Relaxed surfaces of Dy2O3 (C2/m)

Miller indices refer to the conventional cell with roughly a = 13.7 Å, b = 3.4 Å, c = 8.5 Å, beta = 100.1°. A slab's termination, or an adsorbate's site, needn't be the most stable one. Unless it was free, the lattice is the bulk crystal's, which may come from another functional.

A (20-1) slab (12 Dy and 18 O atoms), relaxed in LDA:
30
Lattice="3.4458 0 0 1.7229 9.927 0 0 0 25.6475" pbc="T T F"
O 3.446 1.181 7.744
O 3.446 7.812 7.723
Dy 1.723 8.948 8.35
Dy 1.723 2.168 8.562
O 1.723 4.501 8.666
Dy 3.446 5.882 8.818
O 1.723 7.264 9.842
O 1.723 0.095 9.903
O 3.446 2.75 10.135
O 3.446 5.429 11.071
Dy 1.723 4.008 11.194
Dy 3.446 7.699 11.343
Dy 3.446 0.915 11.356
O 1.723 8.847 12.154
O 1.723 1.918 12.266
O 1.723 4.318 13.382
O 3.446 7.316 13.494
Dy 3.446 5.32 14.291
Dy 1.723 8.463 14.304
Dy 1.723 2.228 14.453
O 3.446 0.806 14.576
O 3.446 3.485 15.513
O 1.723 6.14 15.744
O 3.446 8.898 15.805
Dy 3.446 0.353 16.83
O 1.723 1.735 16.982
Dy 1.723 4.068 17.085
Dy 3.446 7.214 17.297
O 3.446 5.054 17.904
O 1.723 8.35 17.924

A (401) slab (24 Dy and 36 O atoms), relaxed in LDA:
60
Lattice="3.4458 0 0 -1.7229 19.3009 0 0 0 26.8091" pbc="T T F"
O 1.723 13.803 7.976
O 1.723 0.77 8.132
O 0 7.461 8.429
O 1.723 10.885 8.448
Dy 0 12.609 8.603
Dy 1.723 6.25 8.892
Dy 1.723 19.097 8.946
O 0 4.518 9.021
Dy 1.723 2.784 9.159
Dy 0 9.519 9.173
Dy 1.723 15.527 9.248
O 0 17.2 9.276
O 0 1.732 9.894
O 0 14.394 9.906
O 1.723 8.948 10.479
O 0 11.596 10.705
O 1.723 6.023 10.97
O 1.723 18.762 11.193
O 1.723 3.213 11.329
Dy 0 4.739 11.648
Dy 0 17.481 11.609
O 1.723 15.83 11.726
Dy 1.723 10.854 11.875
Dy 0 14.014 12.007
Dy 0 1.59 12.071
Dy 1.723 7.737 12.352
O 0 9.277 12.645
O 1.723 12.936 12.646
O 0 6.471 13.038
O 1.723 1.015 13.285
O 0 3.5 13.524
O 0 17.345 13.771
O 1.723 10.881 14.163
O 0 14.539 14.164
Dy 1.723 16.079 14.457
Dy 1.723 2.925 14.738
Dy 0 9.803 14.802
Dy 1.723 12.962 14.934
O 1.723 7.986 15.083
Dy 0 6.336 15.2
Dy 0 19.078 15.161
O 0 1.303 15.48
O 1.723 5.055 15.617
O 1.723 17.794 15.839
O 0 12.22 16.104
O 1.723 14.868 16.33
O 1.723 2.783 16.915
O 0 9.422 16.903
O 0 6.616 17.533
Dy 0 1.732 17.65
Dy 1.723 8.289 17.561
Dy 0 14.297 17.636
O 0 19.299 17.788
Dy 1.723 4.72 17.863
Dy 1.723 17.566 17.918
Dy 0 11.208 18.206
O 1.723 12.931 18.361
O 0 16.355 18.38
O 0 3.745 18.677
O 1.723 10.013 18.833

A (11-2) slab (24 Dy and 36 O atoms), relaxed in LDA:
60
Lattice="7.0303 0 0 -3.0842 10.4733 0 0 0 25.7499" pbc="T T F"
O 3.513 3.883 8.009
O 2.347 0.255 8.119
O -1.805 7.289 8.171
Dy 3.469 6.015 8.527
Dy 2.018 2.368 8.647
Dy -2.365 9.346 8.64
O 2.636 8.423 8.764
O 6.387 0.971 8.983
Dy 5.388 3.16 9.121
O 0.4 4.148 9.053
Dy 1.191 10.192 9.104
Dy -0.229 6.4 9.391
O 3.823 1.799 9.679
O 4.976 5.238 9.781
O 0.152 8.463 10.1
O 2.15 6.025 10.275
O 1.501 2.201 10.781
O -2.618 9.331 10.753
Dy 2.442 8.083 11.082
Dy -0.182 0.883 11.213
Dy 1.073 4.296 11.288
O 1.767 10.364 11.36
O 5.724 3.028 11.51
O -0.365 6.137 11.675
Dy 3.405 1.74 11.789
Dy 4.639 5.196 11.89
Dy -0.994 8.473 11.988
O 2.99 3.865 12.278
O 4.091 7.234 12.338
O 2.398 0.021 12.784
O 1.254 8.053 12.966
O 6.592 0.841 13.412
O 0.663 4.21 13.472
Dy 1.563 10.075 13.762
Dy 6.044 2.879 13.86
Dy 0.247 6.335 13.961
O 4.018 1.937 14.075
O 4.959 5.046 14.24
O -1.199 8.184 14.39
Dy 2.579 3.778 14.462
Dy 3.834 7.192 14.537
Dy -1.873 10.465 14.668
O 2.151 5.874 14.969
O 3.186 9.217 14.997
O 1.502 2.049 15.475
O 0.416 10.085 15.65
O 5.707 2.836 15.968
O -0.171 6.276 16.071
Dy 3.882 1.675 16.359
Dy 5.295 4.915 16.629
Dy -0.623 8.356 16.646
O 3.253 3.927 16.697
O 4.296 7.104 16.767
O -2.068 10.125 16.986
Dy 1.634 5.706 17.103
Dy 2.933 9.202 17.11
Dy 0.184 2.06 17.223
O 5.457 0.785 17.579
O 1.305 7.82 17.631
O 0.139 4.192 17.741

A (110) slab (24 Dy and 36 O atoms), relaxed in LDA:
60
Lattice="7.0303 0 0 -1.3953 8.3523 0 0 0 29.5491" pbc="T T F"
O 4.422 6.134 8.057
Dy -0.589 6.893 8.537
O 2.381 0.041 8.572
O 1.327 5.657 8.803
Dy 2.764 7.187 9.061
Dy 4.343 4.431 9.41
O 5.956 3 9.611
O 5.495 8.298 9.994
O 6.068 5.532 10.138
Dy 0.727 4.172 10.254
Dy 1.952 1.044 10.429
O 2.817 3.15 10.47
O 3.906 0.164 10.828
O 3.464 5.886 10.947
Dy 5.638 1.499 11.08
Dy 5.442 6.794 11.731
O 0.526 2.257 11.922
O 0.202 7.972 12.079
O 1.062 5.059 12.219
Dy 2.129 7.072 12.503
Dy 3.221 4.09 12.623
O 4.916 2.664 12.798
O 4.284 8.124 13.145
O 5.096 5.24 13.222
Dy -0.269 3.86 13.518
Dy 1.115 0.968 13.772
O 2.372 2.766 14.145
O 1.621 8.31 14.246
O 2.642 5.638 14.434
Dy 4.616 1.357 14.514
Dy 4.672 6.431 15.035
O 6.645 2.15 15.115
O -0.759 7.83 15.304
O -0.115 5.022 15.404
Dy 1.143 6.82 15.778
Dy 2.526 3.928 16.031
O 4.191 2.548 16.327
O 3.608 8.016 16.405
O 4.371 5.124 16.751
Dy 6.066 3.698 16.926
Dy 0.128 0.716 17.046
O 1.195 2.729 17.33
O 0.66 8.168 17.47
O 1.731 5.531 17.627
Dy 3.846 0.994 17.818
Dy 3.65 6.289 18.469
O 5.824 1.902 18.602
O 5.382 7.624 18.721
O -0.56 4.638 19.079
Dy 0.305 6.744 19.121
Dy 1.53 3.616 19.295
O 3.219 2.256 19.411
O 2.397 7.842 19.555
O 3.332 4.788 19.938
Dy 4.945 3.357 20.139
Dy 6.523 0.601 20.488
O 0.93 2.131 20.746
Dy 2.846 0.895 21.012
O -0.124 7.747 20.978
O 4.865 1.654 21.492

A (11-3) slab (30 Dy and 45 O atoms), relaxed in LDA:
75
Lattice="7.0303 0 0 3.1016 12.7724 0 0 0 25.4826" pbc="T T F"
O 2.382 0.255 7.725
O 7.66 4.231 7.997
Dy 7.12 6.485 7.966
Dy 1.727 2.287 8.063
O 5.155 5.499 8.061
O 7.345 8.567 8.065
Dy 5.62 3.42 8.36
O 4.241 9.768 8.397
O 6.724 1.396 8.508
Dy 3.955 11.825 8.693
Dy 4.264 0.028 8.837
O 3.811 2.301 8.769
O 2.135 6.485 9.049
Dy 2.33 8.78 9.024
O 8.846 11.176 8.991
Dy 5.951 9.188 9.628
Dy 4.35 6.046 10.008
O 6.086 11.391 9.986
O 1.555 2.718 10.137
O 6.537 6.727 10.067
Dy 8.138 4.896 10.228
O 4.06 8.118 10.41
O 5.756 3.694 10.494
Dy 6.881 1.59 10.843
O 8.202 9.058 10.846
O 3.552 12.324 10.759
O 4.833 0.684 10.941
Dy 3.502 2.568 11.054
O 3.06 4.72 11.132
Dy 8.66 11.15 11.28
Dy 5.232 11.683 11.995
Dy 7.194 7.522 12.174
O 5.839 9.423 12.242
O 7.714 5.318 12.305
O 2.421 1.076 12.418
Dy 3.908 8.378 12.541
O 3.294 10.518 12.586
O 4.919 6.323 12.741
O 6.544 2.127 12.897
Dy 5.93 4.268 12.942
O 7.417 11.569 13.064
O 4 3.222 13.241
O 2.124 7.327 13.177
Dy 2.645 5.123 13.309
Dy 4.606 0.962 13.488
Dy 1.178 1.496 14.203
O 6.778 7.925 14.35
Dy 6.337 10.077 14.429
O 5.005 11.962 14.541
O 1.636 3.587 14.636
Dy 2.957 11.056 14.639
O 6.286 0.321 14.723
O 4.082 8.952 14.989
O 5.778 4.528 15.072
Dy 8.731 7.75 15.254
O 8.283 9.928 15.345
O 3.301 5.918 15.415
O 3.753 1.255 15.497
Dy 5.488 6.6 15.475
Dy 3.887 3.458 15.855
O 7.703 6.161 16.434
O 0.993 1.47 16.492
Dy 7.508 3.865 16.458
Dy 5.574 12.617 16.646
O 6.028 10.345 16.713
Dy 5.883 0.82 16.79
O 3.114 11.249 16.975
O 5.597 2.878 17.086
Dy 4.218 9.225 17.122
O 2.493 4.078 17.417
O 4.684 7.147 17.421
Dy 8.112 10.359 17.42
Dy 2.719 6.16 17.516
O 2.178 8.414 17.486
O 7.456 12.39 17.757

A (312) slab (30 Dy and 45 O atoms), relaxed in LDA:
75
Lattice="8.554 0 0 3.0174 10.4927 0 0 0 26.0543" pbc="T T F"
O 10.288 8.787 7.732
O 2.947 4.897 7.888
O 8.71 4.959 8.001
Dy 10.071 6.658 8.032
Dy 1.494 3.256 8.329
O 4.019 0.624 8.491
Dy 4.974 2.482 8.466
O 6.588 1.205 8.71
O 1.049 0.955 8.958
Dy 8.701 9.738 8.959
Dy 3.418 9.3 9.058
O 5.914 6.626 9.533
Dy 4.205 5.403 9.649
O 2.88 7.146 9.642
O 8.586 7.405 9.638
O 3.173 2.98 9.743
Dy 7.673 5.267 9.879
O 5.934 3.757 9.971
O 8.993 3.455 10.129
Dy 7.937 1.614 10.344
Dy 2.879 0.787 10.397
O 10.503 9.738 10.64
O 4.885 9.305 10.682
O 7.569 9.832 10.843
Dy 6.526 7.915 11.165
Dy 10.042 7.467 11.335
O 9.25 5.484 11.632
Dy 1.995 3.646 11.714
O 3.685 5.065 11.706
O 1.069 1.396 11.874
O 6.807 1.793 12.177
O 3.949 1.888 12.237
Dy 5.492 3.561 12.234
O 6.389 5.769 12.175
Dy 3.879 9.693 12.642
Dy 8.727 10.47 12.565
O 2.871 7.736 12.96
O 8.448 7.996 13.027
O 5.472 8.256 13.094
Dy 4.464 6.299 13.412
Dy 8.17 5.522 13.49
Dy 8.387 1.939 13.821
O 1.376 3.611 13.817
O 7.072 3.707 13.878
O 10.507 10.223 13.879
O 4.256 4.104 14.18
O 1.64 0.434 14.348
Dy 3.33 1.853 14.34
O 4.63 0.016 14.422
Dy 6.855 8.525 14.719
Dy 10.371 8.077 14.889
O 9.328 6.16 15.212
O 6.394 6.255 15.414
O 3.457 6.687 15.372
Dy 5.942 3.885 15.711
Dy 2.446 4.712 15.657
O 4.886 2.044 15.925
O 7.945 1.742 16.083
Dy 6.206 0.232 16.175
O 2.152 2.52 16.311
Dy 1.12 0.096 16.406
O 8.31 8.587 16.416
O 5.462 8.846 16.413
O 10.983 9.366 16.522
Dy 4.925 6.692 16.996
O 4.276 4.544 17.097
Dy 8.196 6.254 17.095
O 7.292 4.294 17.344
Dy 8.905 3.017 17.588
O 9.86 4.875 17.563
Dy 3.832 2.244 17.725
Dy 6.826 9.334 18.022
O 5.17 0.54 18.053
O 2.378 0.602 18.166
O 6.608 7.205 18.322

A (100) slab (24 Dy and 36 O atoms), relaxed in LDA:
60
Lattice="6.8916 0 0 0 8.4681 0 0 0 28.7735" pbc="T T F"
O 5.169 1.052 7.987
O 1.723 3.478 7.992
O 5.169 3.821 8.118
Dy 3.568 2.475 8.415
Dy 6.769 2.475 8.415
O 0.013 6.557 9.443
O 3.433 6.557 9.443
Dy 1.723 4.968 9.584
Dy 5.169 8.233 9.671
Dy 5.169 5.152 9.768
O 0.183 0.941 9.912
O 3.263 0.941 9.912
Dy 1.723 7.871 10.301
O 3.455 3.743 10.39
O 6.882 3.743 10.39
O 1.723 6.028 11.691
O 5.169 0.545 11.825
Dy 3.453 1.941 11.86
Dy 6.884 1.941 11.86
O 5.169 6.029 11.893
O 1.723 0.569 12.101
O 1.723 3.288 12.645
Dy 0.009 4.98 12.648
Dy 3.437 4.98 12.648
O 5.169 3.265 12.734
Dy 5.169 7.924 13.753
O 0.029 6.665 14.036
O 3.417 6.665 14.036
Dy 1.723 7.985 13.96
O 3.489 1.158 14.387
O 6.848 1.158 14.387
O 0.029 4.119 14.737
O 3.417 4.119 14.737
Dy 1.723 2.8 14.814
Dy 5.169 2.861 15.021
O 5.169 7.52 16.04
Dy 0.009 5.805 16.126
Dy 3.437 5.805 16.126
O 1.723 7.497 16.129
O 1.723 1.748 16.672
Dy 3.453 0.376 16.914
Dy 6.884 0.376 16.914
O 5.169 1.772 16.948
O 5.169 4.756 16.881
O 1.723 4.757 17.083
O 3.455 7.042 18.384
O 6.882 7.042 18.384
Dy 1.723 2.914 18.473
O 0.183 1.375 18.861
O 3.263 1.375 18.861
Dy 5.169 5.633 19.006
Dy 5.169 2.551 19.103
Dy 1.723 5.817 19.19
O 0.013 4.227 19.33
O 3.433 4.227 19.33
Dy 3.568 8.31 20.358
Dy 6.769 8.31 20.358
O 5.169 6.964 20.655
O 5.169 1.265 20.787
O 1.723 7.307 20.781

A (40-1) slab (24 Dy and 36 O atoms), relaxed in LDA:
60
Lattice="3.4458 0 0 1.7229 17.1479 0 0 0 28.3061" pbc="T T F"
O 3.446 6.529 7.803
O 1.723 1.033 8.1
Dy 1.723 17.006 8.089
Dy 1.723 7.762 8.214
O 1.723 12.24 8.514
O 1.723 15.044 8.856
Dy 3.446 13.432 9.088
O 3.446 9.099 9.165
Dy 3.446 5.143 9.525
O 1.723 3.861 9.768
O 1.723 6.734 10.015
Dy 1.723 10.649 9.975
O 3.446 0.419 10.089
Dy 1.723 1.738 10.316
O 3.446 11.778 10.695
O 3.446 14.428 11.036
Dy 3.446 7.782 11.297
Dy 1.723 15.698 11.289
O 1.723 9.108 11.604
O 3.446 2.681 11.671
O 3.446 5.5 11.781
O 1.723 0.03 12.376
Dy 1.723 4.22 12.373
Dy 3.446 12.865 12.677
O 1.723 14.573 13.207
O 1.723 11.654 13.272
Dy 3.446 1.279 13.417
O 3.446 8.107 13.44
Dy 1.723 9.497 13.787
O 1.723 2.561 13.974
O 1.723 5.23 14.332
Dy 3.446 15.442 14.519
Dy 3.446 6.512 14.889
O 1.723 16.832 14.866
O 3.446 13.286 15.035
O 3.446 10.367 15.099
Dy 1.723 12.074 15.629
Dy 1.723 3.571 15.933
O 1.723 7.761 15.93
O 3.446 2.291 16.525
O 3.446 5.11 16.635
O 3.446 15.832 16.702
Dy 3.446 0.01 17.009
Dy 3.446 9.241 17.017
O 1.723 10.512 17.27
O 1.723 13.162 17.611
Dy 1.723 6.053 17.99
O 3.446 7.372 18.217
O 1.723 1.057 18.291
Dy 3.446 14.29 18.331
O 1.723 3.931 18.538
Dy 3.446 2.648 18.781
O 1.723 15.841 19.142
Dy 1.723 11.507 19.218
O 3.446 9.896 19.45
O 3.446 12.699 19.792
Dy 1.723 0.029 20.092
O 1.723 6.759 20.206
Dy 3.446 7.933 20.217
O 3.446 1.262 20.503
